Computed properties of ScAuF4 (P4/mmm)

This crystal was derived from LaAgF4 (P4/mmm; itself a constructed crystal) by replacing La by Sc, then replacing Ag by Au.

We optimised the atoms and lattice with plane-wave r2SCAN in our DFT code, keeping the symmetry. We then ran the hybrid HSE06 (our DFT code) on the result. For comparison we relaxed it with PBEsol (our DFT code) and the machine-learned potential SevenNet-0.

Computing times, on virtual CPUs of a shared AMD EPYC server
Method | k-points | One run
r2SCAN (our DFT code) | 8×8×5 | 16 s on 1 CPU
PBEsol (our DFT code) | 8×8×5 | 13 s on 1 CPU
MS-PBEl (VASP) | 8×8×5 | not given
r2SCAN+D3(BJ)-ATM (our DFT code) | 8×8×5 | 14 s on 1 CPU
HSE06 (our DFT code) | 4×4×3 | 17 s on 1 CPU
DD-PBE0 (our DFT code) | 4×4×3 | 24 s on 1 CPU
HSE06+BSE (VASP) | 7×7×4 | not given
SevenNet-0 | n/a | under 1 s on 1 CPU
One run is the wall time to compute the 6-atom cell from scratch, at fixed geometry with those k-points, plus any analysis of its bands, orbitals and charges, which differs between methods. One run of DD-PBE0 (our DFT code) leaves out the run for its permittivity. The time of a method with +BSE in its name includes its semilocal bands and screening, but not the run whose gap it borrows.

A machine-learned potential finds that this structure, once disturbed, distorts and gains at least 178 meV per atom.

Property | r2SCAN | HSE06 | PBEsol | SevenNet-0
Band gap (eV) | 1.25 | 2.68 | 0.74 | n/a
Formation energy (eV/atom) | −2.840 | n/a | −2.538 | −2.564
Volume per atom (Å³) | 12.97 | n/a | 12.81 | 13.73
Harmonic-mean electron mass (m_e) | 0.634 | n/a | 0.583 | n/a
Mean electronic permittivity | 3.35 | n/a | n/a | n/a
Highest TO phonon at Γ (cm⁻¹) | 463 | n/a | 449 | 487

In r2SCAN the gap is indirect; the valence edge is mainly Au d and F p. The hybrid DD-PBE0 in our DFT code disagrees on the band gap, giving 3.97 eV. Excitons were added by the Bethe-Salpeter equation (HSE06+BSE, in VASP), on r2SCAN bands moved rigidly to the gap of HSE06. In tests, such excitons' binding energies lay 10 to 90% above those of published calculations. The ions are held still. In a polar crystal their screening weakens the real binding, at times severalfold if it is well under 1 eV. In HSE06+BSE, the lowest direct exciton's binding energy is 1.28 eV. The binding energy counts from the smallest direct gap, and that exciton is dark or weak.

At 0 K, r2SCAN finds no imaginary vibration at the zone centre, though PBEsol finds it unstable against strain.

data_ScAuF4
_symmetry_space_group_name_H-M 'P4/mmm'
_symmetry_Int_Tables_number 123
_cell_length_a 3.562
_cell_length_b 3.562
_cell_length_c 6.13
_cell_angle_alpha 90
_cell_angle_beta 90
_cell_angle_gamma 90
loop_
_atom_site_label
_atom_site_fract_x
_atom_site_fract_y
_atom_site_fract_z
F1 0 0.5 0.3059
Au1 0 0 0
Sc1 0.5 0.5 0.5

Sc has 8 F at 2.14 Å; Au has 8 F at 2.59 Å.